Relaxed crystal structures

KCaN (P4/nmm), relaxed in r2SCAN:
{"group": "P4/nmm", "origin": 2, "cell": {"a": 4.457, "c": 6.291}, "sites": [["K", "2c", 0.25, 0.25, 0.4095], ["Ca", "2a", 0.75, 0.25, 0], ["N", "2c", 0.25, 0.25, 0.8411]]}

NaMgSb (P63mc), relaxed in r2SCAN:
{"group": "P6_3mc", "cell": {"a": 4.843, "c": 7.617}, "sites": [["Na", "2a", 0, 0, 0], ["Mg", "2b", "1/3", "2/3", 0.7977], ["Sb", "2b", "1/3", "2/3", 0.1944]]}

NaBeSb (P-6m2), relaxed in r2SCAN:
{"group": "P-6m2", "cell": {"a": 4.138, "c": 4.797}, "sites": [["Na", "1a", 0, 0, 0], ["Be", "1d", "1/3", "2/3", 0.5], ["Sb", "1f", "2/3", "1/3", 0.5]]}
